Relaxed structures from a DFT study of HfCp(NMe2)3 adsorbed on Ir(111), with a quarter layer of O in fcc hollows (2×2)

They can include metastable forms and reference structures, such as a clean host or a free molecule. Learned potentials proposed many of the starting structures, and made any amorphous part.

A slab (C11H23HfIr64N3O4), relaxed in r2SCAN+rVV10 with the first 32 atoms held:
106
Lattice="10.8437 0 0 -5.4218 9.3909 0 0 0 32" pbc="T T F"
Ir 0 1.565 5
Ir 2.711 1.565 5
Ir 5.422 1.565 5
Ir 8.133 1.565 5
Ir -1.355 3.913 5
Ir 1.355 3.913 5
Ir 4.066 3.913 5
Ir 6.777 3.913 5
Ir -2.711 6.261 5
Ir 0 6.261 5
Ir 2.711 6.261 5
Ir 5.422 6.261 5
Ir -4.066 8.608 5
Ir -1.355 8.608 5
Ir 1.355 8.608 5
Ir 4.066 8.608 5
Ir 1.355 0.783 7.213
Ir 4.066 0.783 7.213
Ir 6.777 0.783 7.213
Ir 9.488 0.783 7.213
Ir 0 3.13 7.213
Ir 2.711 3.13 7.213
Ir 5.422 3.13 7.213
Ir 8.133 3.13 7.213
Ir -1.355 5.478 7.213
Ir 1.355 5.478 7.213
Ir 4.066 5.478 7.213
Ir 6.777 5.478 7.213
Ir -2.711 7.826 7.213
Ir 0 7.826 7.213
Ir 2.711 7.826 7.213
Ir 5.422 7.826 7.213
Ir -1.353 2.348 9.382
Ir 4.073 2.348 9.39
Ir 6.78 2.345 9.406
Ir 1.361 2.354 9.428
Ir -2.709 4.692 9.38
Ir 0 4.69 9.378
Ir 2.719 4.691 9.385
Ir 5.419 4.691 9.398
Ir -4.066 7.043 9.381
Ir -1.339 7.034 9.431
Ir 1.362 7.048 9.392
Ir 4.059 7.035 9.429
Ir -2.711 9.384 9.379
Ir 0.006 9.389 9.385
Ir 2.709 9.389 9.393
Ir 5.424 9.384 9.38
Ir 0.045 1.584 11.634
Ir 2.67 1.568 11.615
Ir 5.476 1.594 11.625
Ir 8.087 1.602 11.633
Ir -1.348 3.916 11.555
Ir 1.345 3.872 11.61
Ir 4.054 3.908 11.589
Ir 6.783 3.86 11.636
Ir -2.676 6.282 11.627
Ir -0.024 6.267 11.595
Ir 2.746 6.28 11.612
Ir 5.385 6.288 11.637
Ir -4.067 8.607 11.563
Ir -1.373 8.556 11.624
Ir 1.353 8.601 11.587
Ir 4.084 8.566 11.625
O 4.087 0.781 12.878
O 9.485 0.796 12.878
O 6.777 5.47 12.879
O 1.385 5.479 13.048
H 3.859 3.814 13.32
H 1.33 8.561 13.315
H -1.176 3.793 14.047
H 3.78 7.804 14.187
H -1.493 6.446 14.258
H 1.1 1.983 14.515
C 3.719 3.798 14.583
H 0.042 8.272 14.566
C 1.113 8.46 14.569
H 2.793 1.505 14.674
H 6.801 0.105 14.809
H 4.45 3.011 14.796
H 4.097 4.801 14.803
N 2.427 3.567 14.941
C -0.979 4.394 14.931
C -1.141 5.791 15.043
C 2.025 2.176 15.067
N 1.903 7.487 15.084
C 3.302 7.878 15.178
Hf 1.336 5.386 15.293
H 3.4 8.921 15.5
H 3.83 7.221 15.865
H 1.851 1.928 16.122
C -0.507 3.905 16.172
H -0.286 2.875 16.404
C -0.767 6.167 16.359
H -0.771 7.171 16.759
N 2.518 5.499 17.019
H 3.37 3.569 17.109
C -0.388 4.998 17.059
H 1.826 7.443 17.48
C 3.159 4.422 17.748
C 2.327 6.598 17.951
H -0.042 4.952 18.08
H 4.107 4.759 18.192
H 3.291 6.954 18.345
H 2.531 4.068 18.586
H 1.728 6.291 18.825

A slab (C11H23HfIr64N3O4), relaxed in r2SCAN+rVV10 with the first 32 atoms held:
106
Lattice="10.8437 0 0 -5.4218 9.3909 0 0 0 32" pbc="T T F"
Ir 0 1.565 5
Ir 2.711 1.565 5
Ir 5.422 1.565 5
Ir 8.133 1.565 5
Ir -1.355 3.913 5
Ir 1.355 3.913 5
Ir 4.066 3.913 5
Ir 6.777 3.913 5
Ir -2.711 6.261 5
Ir 0 6.261 5
Ir 2.711 6.261 5
Ir 5.422 6.261 5
Ir -4.066 8.608 5
Ir -1.355 8.608 5
Ir 1.355 8.608 5
Ir 4.066 8.608 5
Ir 1.355 0.783 7.213
Ir 4.066 0.783 7.213
Ir 6.777 0.783 7.213
Ir 9.488 0.783 7.213
Ir 0 3.13 7.213
Ir 2.711 3.13 7.213
Ir 5.422 3.13 7.213
Ir 8.133 3.13 7.213
Ir -1.355 5.478 7.213
Ir 1.355 5.478 7.213
Ir 4.066 5.478 7.213
Ir 6.777 5.478 7.213
Ir -2.711 7.826 7.213
Ir 0 7.826 7.213
Ir 2.711 7.826 7.213
Ir 5.422 7.826 7.213
Ir -0.001 0 9.369
Ir 2.706 -0.001 9.367
Ir -1.349 2.358 9.384
Ir 1.357 2.364 9.421
Ir 4.069 2.353 9.381
Ir 6.781 2.35 9.405
Ir -2.698 4.695 9.376
Ir 0.003 4.716 9.421
Ir 2.709 4.696 9.383
Ir 5.421 4.692 9.389
Ir -4.064 7.043 9.376
Ir 1.355 7.038 9.404
Ir 4.062 7.032 9.427
Ir 0.006 9.384 9.367
Ir 2.711 9.385 9.383
Ir -1.339 7.032 9.451
Ir 1.348 8.611 11.548
Ir 0.034 1.578 11.616
Ir 2.655 1.581 11.614
Ir 5.474 1.592 11.613
Ir 8.078 1.605 11.64
Ir 1.354 3.825 11.619
Ir -1.354 3.932 11.574
Ir 4.059 3.906 11.576
Ir 6.783 3.865 11.63
Ir -2.722 6.283 11.607
Ir 2.78 6.293 11.603
Ir 5.383 6.287 11.628
Ir -4.079 8.613 11.553
Ir -1.389 8.606 11.567
Ir 4.066 8.554 11.63
Ir -0.123 6.351 11.98
O 4.062 0.816 12.871
O 9.472 0.769 12.866
O 6.744 5.465 12.905
O 1.472 5.404 13.005
H 3.94 3.721 13.282
H 0.23 8.938 13.884
H 1.625 7.829 14.011
N -0.284 6.874 14.07
H -1.936 8.218 14.119
H -0.73 2.213 14.263
H -2.276 4.397 14.273
H 3.862 5.168 14.385
H -2.361 6.525 14.4
C 0.605 8.02 14.352
C 3.749 4.098 14.501
C -1.603 7.282 14.579
H 1.815 1.646 14.839
H 3.562 1.769 14.903
H 4.655 3.613 14.879
N 2.559 3.628 14.954
Hf 0.727 4.92 14.961
C -0.794 2.938 15.059
C -1.604 4.097 15.066
H 3.024 6.638 15.056
C 2.639 2.205 15.288
H 0.638 8.196 15.432
H -1.51 7.464 15.657
C 2.783 6.704 16.119
C -0.114 2.882 16.296
C -1.41 4.752 16.311
H 2.614 2.06 16.374
N 1.483 6.124 16.428
H 2.803 7.775 16.362
H 0.56 2.107 16.613
H -1.898 5.657 16.631
H 3.592 6.213 16.677
C -0.499 3.99 17.067
C 1.051 6.601 17.723
H 1.121 7.697 17.773
H 0.019 6.33 17.93
H -0.136 4.216 18.056
H 1.682 6.207 18.536

A slab (C11H23HfIr64N3O4), relaxed in r2SCAN+rVV10 with the first 32 atoms held:
106
Lattice="10.8437 0 0 -5.4218 9.3909 0 0 0 32" pbc="T T F"
Ir 0 1.565 5
Ir 2.711 1.565 5
Ir 5.422 1.565 5
Ir 8.133 1.565 5
Ir -1.355 3.913 5
Ir 1.355 3.913 5
Ir 4.066 3.913 5
Ir 6.777 3.913 5
Ir -2.711 6.261 5
Ir 0 6.261 5
Ir 2.711 6.261 5
Ir 5.422 6.261 5
Ir -4.066 8.608 5
Ir -1.355 8.608 5
Ir 1.355 8.608 5
Ir 4.066 8.608 5
Ir 1.355 0.783 7.213
Ir 4.066 0.783 7.213
Ir 6.777 0.783 7.213
Ir 9.488 0.783 7.213
Ir 0 3.13 7.213
Ir 2.711 3.13 7.213
Ir 5.422 3.13 7.213
Ir 8.133 3.13 7.213
Ir -1.355 5.478 7.213
Ir 1.355 5.478 7.213
Ir 4.066 5.478 7.213
Ir 6.777 5.478 7.213
Ir -2.711 7.826 7.213
Ir 0 7.826 7.213
Ir 2.711 7.826 7.213
Ir 5.422 7.826 7.213
Ir 2.712 0 9.386
Ir -1.35 2.346 9.39
Ir 1.361 2.345 9.405
Ir 4.07 2.35 9.39
Ir 6.783 2.357 9.434
Ir -2.704 4.69 9.383
Ir 0 4.69 9.391
Ir 2.713 4.691 9.381
Ir 5.418 4.69 9.391
Ir -4.06 7.048 9.389
Ir -1.36 7.035 9.433
Ir 1.362 7.045 9.379
Ir 4.083 7.033 9.434
Ir -5.414 9.387 9.386
Ir 0.006 9.387 9.375
Ir 2.712 9.385 9.379
Ir 0.054 1.587 11.626
Ir 2.664 1.596 11.628
Ir 5.469 1.573 11.629
Ir 8.093 1.569 11.627
Ir -1.36 3.91 11.578
Ir 1.351 3.855 11.626
Ir 4.071 3.915 11.577
Ir 6.778 3.876 11.611
Ir -2.679 6.278 11.606
Ir -0.031 6.288 11.63
Ir 2.738 6.296 11.62
Ir 5.398 6.274 11.606
Ir -4.058 8.601 11.58
Ir -1.33 8.572 11.62
Ir 1.358 8.608 11.562
Ir 4.06 8.558 11.628
O 4.058 0.801 12.887
O 9.51 0.778 12.884
O 1.35 5.459 12.885
O 6.781 5.483 13.06
H 3.913 4.078 13.338
H -1.423 3.693 13.374
H -3.88 8.589 13.353
H -1.349 7.92 14.221
H 3.297 6.644 14.268
H -1.368 5.195 14.385
H 8.206 1.771 14.534
H 5.045 3.23 14.47
C 4.276 4.005 14.498
C -1.573 4.127 14.487
C -4.072 8.366 14.538
H 5.708 8.119 14.556
H 3.334 3.629 14.921
H -3.882 9.377 14.922
H -0.735 3.613 14.979
N 8.01 3.815 14.969
N 4.695 5.228 14.963
N -3.233 7.382 15
C 3.645 6.191 15.208
C -1.857 7.785 15.188
C 7.849 2.425 15.337
Hf 6.763 5.467 15.301
H 6.799 2.185 15.51
H 2.775 5.721 15.686
H -1.306 7.028 15.749
H -1.791 8.74 15.728
H 4.007 6.995 15.853
H 8.414 2.181 16.251
H 6.422 3.189 17.591
C 6.556 4.259 17.589
H -2.068 4.49 17.628
C 7.798 4.949 17.623
H 4.471 5.014 17.587
C 5.529 5.222 17.604
C -3.316 6.324 17.634
C 6.12 6.501 17.597
H 5.603 7.449 17.603
H -2.585 7.116 17.66

A slab (C11H23HfIr64N3O4), relaxed in r2SCAN+rVV10 with the first 32 atoms held:
106
Lattice="10.8437 0 0 -5.4218 9.3909 0 0 0 32" pbc="T T F"
Ir 0 1.565 5
Ir 2.711 1.565 5
Ir 5.422 1.565 5
Ir 8.133 1.565 5
Ir -1.355 3.913 5
Ir 1.355 3.913 5
Ir 4.066 3.913 5
Ir 6.777 3.913 5
Ir -2.711 6.261 5
Ir 0 6.261 5
Ir 2.711 6.261 5
Ir 5.422 6.261 5
Ir -4.066 8.608 5
Ir -1.355 8.608 5
Ir 1.355 8.608 5
Ir 4.066 8.608 5
Ir 1.355 0.783 7.213
Ir 4.066 0.783 7.213
Ir 6.777 0.783 7.213
Ir 9.488 0.783 7.213
Ir 0 3.13 7.213
Ir 2.711 3.13 7.213
Ir 5.422 3.13 7.213
Ir 8.133 3.13 7.213
Ir -1.355 5.478 7.213
Ir 1.355 5.478 7.213
Ir 4.066 5.478 7.213
Ir 6.777 5.478 7.213
Ir -2.711 7.826 7.213
Ir 0 7.826 7.213
Ir 2.711 7.826 7.213
Ir 5.422 7.826 7.213
Ir 1.358 2.345 9.405
Ir 4.071 2.349 9.384
Ir 6.783 2.345 9.405
Ir -1.352 2.353 9.394
Ir -2.703 4.689 9.386
Ir -0.003 4.691 9.388
Ir 2.717 4.692 9.379
Ir 5.423 4.691 9.383
Ir -4.063 7.045 9.38
Ir -1.35 7.04 9.399
Ir 1.358 7.048 9.388
Ir 4.07 7.042 9.405
Ir -5.416 9.388 9.376
Ir -2.711 9.387 9.38
Ir 0.009 9.387 9.386
Ir 2.708 9.386 9.394
Ir 0.055 1.585 11.63
Ir 2.661 1.592 11.637
Ir 5.471 1.602 11.631
Ir 8.078 1.597 11.631
Ir -1.354 3.916 11.603
Ir 1.367 3.85 11.623
Ir 4.068 3.912 11.559
Ir 6.77 3.852 11.631
Ir -2.668 6.297 11.612
Ir -0.058 6.294 11.616
Ir 2.771 6.282 11.623
Ir 5.374 6.291 11.636
Ir -4.066 8.608 11.558
Ir -1.365 8.553 11.611
Ir 1.354 8.607 11.603
Ir 4.077 8.552 11.63
O 1.349 5.482 12.846
O 4.072 0.779 12.864
O 9.482 0.786 12.867
O 6.784 5.476 12.864
H -1.287 4.077 13.469
H 1.248 8.469 13.466
H 0.965 3.244 14.264
H 3.099 6.934 14.266
H -1.248 6.984 14.299
H -2.979 6.954 14.612
H -2.088 8.498 14.611
C 1.164 8.651 14.649
C -1.486 4.062 14.651
H 7.375 0.007 14.8
H -1.736 3.006 14.806
H -2.359 4.704 14.762
H 0.172 9.087 14.76
C -2.045 7.445 14.916
C 0.715 3.509 15.301
N -0.349 4.5 15.332
C 2.746 7.028 15.303
N 1.356 7.451 15.333
H 0.418 2.584 15.817
H 1.628 3.89 15.763
H 2.877 6.052 15.775
H 3.399 7.754 15.809
N -1.774 7.289 16.339
Hf -0.049 6.294 16.382
H -3.784 7.433 16.932
H -2.897 8.961 16.938
C -2.807 7.886 17.147
H 2.378 4.889 17.826
C 1.483 5.407 18.138
H -2.595 7.759 18.208
H -0.018 3.766 18.274
H 2.157 7.526 18.275
C 0.223 4.811 18.391
C 1.371 6.796 18.391
C -0.666 5.831 18.79
C 0.043 7.058 18.79
H -1.711 5.699 19.027
H -0.364 8.029 19.027

A slab (C11H23HfIr64N3O4), relaxed in r2SCAN+rVV10 with the first 32 atoms held:
106
Lattice="10.8437 0 0 -5.4218 9.3909 0 0 0 32" pbc="T T F"
Ir 0 1.565 5
Ir 2.711 1.565 5
Ir 5.422 1.565 5
Ir 8.133 1.565 5
Ir -1.355 3.913 5
Ir 1.355 3.913 5
Ir 4.066 3.913 5
Ir 6.777 3.913 5
Ir -2.711 6.261 5
Ir 0 6.261 5
Ir 2.711 6.261 5
Ir 5.422 6.261 5
Ir -4.066 8.608 5
Ir -1.355 8.608 5
Ir 1.355 8.608 5
Ir 4.066 8.608 5
Ir 1.355 0.783 7.213
Ir 4.066 0.783 7.213
Ir 6.777 0.783 7.213
Ir 9.488 0.783 7.213
Ir 0 3.13 7.213
Ir 2.711 3.13 7.213
Ir 5.422 3.13 7.213
Ir 8.133 3.13 7.213
Ir -1.355 5.478 7.213
Ir 1.355 5.478 7.213
Ir 4.066 5.478 7.213
Ir 6.777 5.478 7.213
Ir -2.711 7.826 7.213
Ir 0 7.826 7.213
Ir 2.711 7.826 7.213
Ir 5.422 7.826 7.213
Ir -1.353 2.348 9.382
Ir 4.073 2.347 9.39
Ir 6.779 2.345 9.406
Ir 1.361 2.354 9.428
Ir -2.71 4.692 9.38
Ir -0.001 4.691 9.378
Ir 2.718 4.691 9.385
Ir 5.419 4.691 9.399
Ir -4.066 7.043 9.381
Ir -1.339 7.035 9.432
Ir 1.362 7.048 9.393
Ir 4.059 7.035 9.429
Ir -2.711 9.384 9.379
Ir 0.006 9.389 9.386
Ir 2.71 9.39 9.392
Ir 5.424 9.384 9.38
Ir 0.044 1.584 11.633
Ir 2.671 1.567 11.613
Ir 5.475 1.593 11.626
Ir 8.087 1.602 11.633
Ir -1.347 3.916 11.555
Ir 1.344 3.872 11.608
Ir 4.053 3.907 11.592
Ir 6.782 3.86 11.636
Ir -2.675 6.283 11.628
Ir -0.024 6.268 11.596
Ir 2.746 6.28 11.611
Ir 5.386 6.287 11.637
Ir -4.066 8.607 11.563
Ir -1.372 8.557 11.625
Ir 1.355 8.602 11.587
Ir 4.085 8.567 11.623
O 4.086 0.782 12.881
O 9.484 0.795 12.879
O 6.778 5.47 12.879
O 1.385 5.482 13.047
H 3.841 3.81 13.319
H 1.36 8.564 13.319
H -1.232 3.9 14.045
H 3.824 7.764 14.165
H -1.466 6.558 14.272
H 1.014 2.026 14.477
H 2.69 1.49 14.646
C 3.69 3.752 14.587
H 0.101 8.334 14.602
C 1.178 8.484 14.573
H 6.906 0.12 14.802
H 4.389 2.931 14.772
H 4.105 4.733 14.836
N 2.391 3.559 14.933
C -1.011 4.488 14.932
C 1.941 2.182 15.038
C -1.131 5.888 15.052
N 1.947 7.489 15.082
C 3.357 7.84 15.161
Hf 1.335 5.406 15.291
H 3.488 8.876 15.494
H 3.876 7.161 15.835
H 1.748 1.929 16.089
C -0.547 3.977 16.168
H -0.355 2.939 16.392
C -0.741 6.245 16.369
H -0.712 7.246 16.775
N 2.523 5.479 17.014
H 3.289 3.514 17.11
C -0.393 5.061 17.061
H 1.912 7.451 17.473
C 3.113 4.376 17.747
C 2.377 6.586 17.945
H -0.044 4.999 18.08
H 4.073 4.672 18.196
H 3.355 6.901 18.34
H 2.467 4.051 18.582
H 1.765 6.305 18.819

The free adsorbate (C11H23HfN3), relaxed in r2SCAN+rVV10:
38
C11H23HfN3
Hf -0.331 -0.046 -0.021
C -2.552 -1.115 -0.71
C -2.411 -1.265 0.688
C -2.469 0.025 1.275
C -2.639 0.967 0.235
C -2.687 0.261 -0.992
H -2.535 -1.909 -1.44
H -2.275 -2.194 1.223
H -2.385 0.245 2.328
H -2.702 2.039 0.355
H -2.805 0.692 -1.974
C 1.802 -1.328 -1.755
N 0.578 -1.58 -1.016
C 0.218 -2.977 -1.107
H 2.639 -1.921 -1.357
H 1.693 -1.592 -2.818
H 2.084 -0.275 -1.705
H -0.671 -3.197 -0.517
H 0.024 -3.283 -2.146
H 1.029 -3.62 -0.733
C 0.622 1.018 2.64
N 0.766 -0.072 1.698
C 1.609 -1.119 2.228
H 0.003 1.817 2.22
H 0.158 0.695 3.586
H 1.597 1.462 2.893
H 1.196 -1.555 3.152
H 1.725 -1.919 1.496
H 2.611 -0.737 2.478
C -0.364 2.724 -1.647
N 0.302 1.731 -0.834
C 1.669 2.16 -0.578
H 0.139 2.854 -2.616
H -1.399 2.45 -1.845
H -0.363 3.71 -1.156
H 2.188 1.454 0.072
H 1.691 3.147 -0.091
H 2.244 2.252 -1.512

A slab (C11H23HfIr64N3O4), relaxed in rev-vdW-DF2 with the first 32 atoms held:
106
Lattice="10.9141 0 0 -5.4571 9.4519 0 0 0 32.208" pbc="T T F"
Ir 0 1.575 5.032
Ir 2.729 1.575 5.032
Ir 5.457 1.575 5.032
Ir 8.186 1.575 5.032
Ir -1.364 3.938 5.032
Ir 1.364 3.938 5.032
Ir 4.092 3.938 5.032
Ir 6.821 3.938 5.032
Ir -2.729 6.302 5.032
Ir 0 6.302 5.032
Ir 2.729 6.302 5.032
Ir 5.457 6.302 5.032
Ir -4.092 8.664 5.032
Ir -1.364 8.664 5.032
Ir 1.364 8.664 5.032
Ir 4.092 8.664 5.032
Ir 1.364 0.788 7.26
Ir 4.092 0.788 7.26
Ir 6.821 0.788 7.26
Ir 9.55 0.788 7.26
Ir 0 3.15 7.26
Ir 2.729 3.15 7.26
Ir 5.457 3.15 7.26
Ir 8.186 3.15 7.26
Ir -1.364 5.514 7.26
Ir 1.364 5.514 7.26
Ir 4.092 5.514 7.26
Ir 6.821 5.514 7.26
Ir -2.729 7.877 7.26
Ir 0 7.877 7.26
Ir 2.729 7.877 7.26
Ir 5.457 7.877 7.26
Ir -1.362 2.362 9.443
Ir 0 4.722 9.44
Ir 2.735 4.723 9.446
Ir 8.185 4.723 9.441
Ir -4.093 7.089 9.442
Ir -2.729 9.445 9.44
Ir 0.005 9.45 9.446
Ir 5.457 9.447 9.441
Ir 1.369 2.368 9.495
Ir 4.099 2.363 9.45
Ir 6.823 2.36 9.473
Ir 5.454 4.722 9.458
Ir -1.35 7.081 9.498
Ir 1.37 7.094 9.454
Ir 4.085 7.081 9.496
Ir 2.726 9.451 9.453
Ir -1.357 3.941 11.627
Ir -4.094 8.663 11.637
Ir 0.04 1.592 11.707
Ir 2.692 1.574 11.685
Ir 5.506 1.602 11.698
Ir 8.143 1.609 11.706
Ir 1.352 3.901 11.682
Ir 4.08 3.934 11.662
Ir 6.826 3.889 11.708
Ir -2.699 6.322 11.7
Ir -0.023 6.306 11.67
Ir 2.76 6.318 11.685
Ir 5.425 6.327 11.709
Ir -1.384 8.617 11.697
Ir 4.11 8.626 11.696
Ir 1.361 8.657 11.661
O 4.113 0.786 12.972
O 9.546 0.802 12.97
O 6.821 5.503 12.971
O 1.395 5.514 13.138
H 3.875 3.837 13.428
H 1.329 8.602 13.424
H -1.188 3.896 14.121
H 3.824 7.806 14.263
H -1.469 6.557 14.391
H 1.153 2.003 14.582
C 3.75 3.843 14.687
H 0.075 8.359 14.724
C 1.158 8.522 14.684
H 2.851 1.537 14.841
H 6.914 0.105 14.924
H 4.489 3.058 14.922
H 4.128 4.855 14.904
C -0.983 4.475 15.027
N 2.453 3.609 15.065
C 2.052 2.213 15.186
C -1.125 5.876 15.169
N 1.942 7.527 15.193
C 3.354 7.89 15.267
Hf 1.353 5.429 15.42
H 3.481 8.938 15.591
H 3.883 7.217 15.954
H 1.82 1.973 16.239
C -0.519 3.949 16.262
H -0.314 2.903 16.472
C -0.748 6.219 16.498
H -0.741 7.22 16.924
H 3.378 3.604 17.247
C -0.384 5.025 17.176
N 2.522 5.542 17.166
H 1.829 7.498 17.615
C 3.176 4.465 17.89
C 2.33 6.647 18.095
H -0.045 4.951 18.206
H 4.139 4.806 18.322
H 3.302 7.006 18.493
H 2.558 4.112 18.746
H 1.724 6.344 18.977

A slab (C11H23HfIr64N3O4), relaxed in vdW-DF2 with the first 32 atoms held:
106
Lattice="11.2731 0 0 -5.6365 9.7628 0 0 0 33.2672" pbc="T T F"
Ir 0 1.627 5.198
Ir 2.818 1.627 5.198
Ir 5.637 1.627 5.198
Ir 8.455 1.627 5.198
Ir -1.409 4.068 5.198
Ir 1.409 4.068 5.198
Ir 4.227 4.068 5.198
Ir 7.045 4.068 5.198
Ir -2.818 6.509 5.198
Ir 0 6.509 5.198
Ir 2.818 6.509 5.198
Ir 5.637 6.509 5.198
Ir -4.227 8.949 5.198
Ir -1.409 8.949 5.198
Ir 1.409 8.949 5.198
Ir 4.227 8.949 5.198
Ir 1.409 0.814 7.499
Ir 4.227 0.814 7.499
Ir 7.045 0.814 7.499
Ir 9.864 0.814 7.499
Ir 0 3.254 7.499
Ir 2.818 3.254 7.499
Ir 5.637 3.254 7.499
Ir 8.455 3.254 7.499
Ir -1.409 5.695 7.499
Ir 1.409 5.695 7.499
Ir 4.227 5.695 7.499
Ir 7.045 5.695 7.499
Ir -2.818 8.136 7.499
Ir 0 8.136 7.499
Ir 2.818 8.136 7.499
Ir 5.637 8.136 7.499
Ir -1.407 2.441 9.744
Ir 4.231 2.441 9.749
Ir -2.812 4.877 9.74
Ir -0.002 4.879 9.741
Ir 2.827 4.876 9.739
Ir 5.637 4.879 9.749
Ir -4.225 7.324 9.743
Ir -5.63 9.758 9.741
Ir -2.818 9.761 9.745
Ir 1.41 2.44 9.772
Ir 7.045 2.439 9.772
Ir -1.408 7.323 9.77
Ir 1.412 7.324 9.751
Ir 4.227 7.322 9.767
Ir 0.011 9.757 9.751
Ir 2.817 9.761 9.755
Ir -1.406 4.066 12.006
Ir 4.23 4.067 12.02
Ir -4.223 8.949 12.006
Ir 1.415 8.941 12.039
Ir 0.09 1.684 12.116
Ir 2.717 1.682 12.111
Ir 5.733 1.685 12.113
Ir 8.361 1.691 12.112
Ir 1.406 3.971 12.106
Ir 7.05 3.968 12.115
Ir -2.735 6.555 12.112
Ir -0.099 6.552 12.097
Ir 2.913 6.555 12.097
Ir 5.547 6.565 12.107
Ir -1.417 8.836 12.109
Ir 4.24 8.844 12.102
O 4.233 0.809 13.254
O 9.861 0.816 13.26
O 1.411 5.705 13.276
O 7.039 5.695 13.273
H 1.517 8.764 14.098
H 4.128 4.246 14.369
H 2.435 2.467 14.902
H -1.054 6.598 15.032
H 4.035 8.288 14.968
C 1.339 8.763 15.249
H -0.562 3.977 15.29
H 0.277 8.558 15.36
H 7.195 0.039 15.531
C 4.088 4.504 15.461
H 4.386 5.552 15.54
C 2.431 2.827 15.941
H 4.856 3.882 15.943
N 2.175 7.811 15.91
N 2.757 4.261 16.005
C -0.822 6.091 15.956
C 3.58 8.279 15.969
C -0.572 4.699 16.094
H 1.45 2.625 16.366
H 3.632 9.304 16.359
H 3.178 2.233 16.49
H 4.172 7.63 16.613
Hf 1.675 5.892 16.752
C -0.731 6.688 17.249
C -0.322 4.433 17.472
H -0.878 7.733 17.477
H -0.104 3.47 17.907
C -0.426 5.663 18.188
H 3.825 4.31 18.506
N 2.786 6.151 18.487
H 1.931 8.06 18.852
C 3.657 5.171 19.153
H -0.302 5.79 19.252
H 4.633 5.615 19.398
C 2.567 7.324 19.35
H 3.52 7.818 19.592
H 3.217 4.813 20.097
H 2.089 7.048 20.303
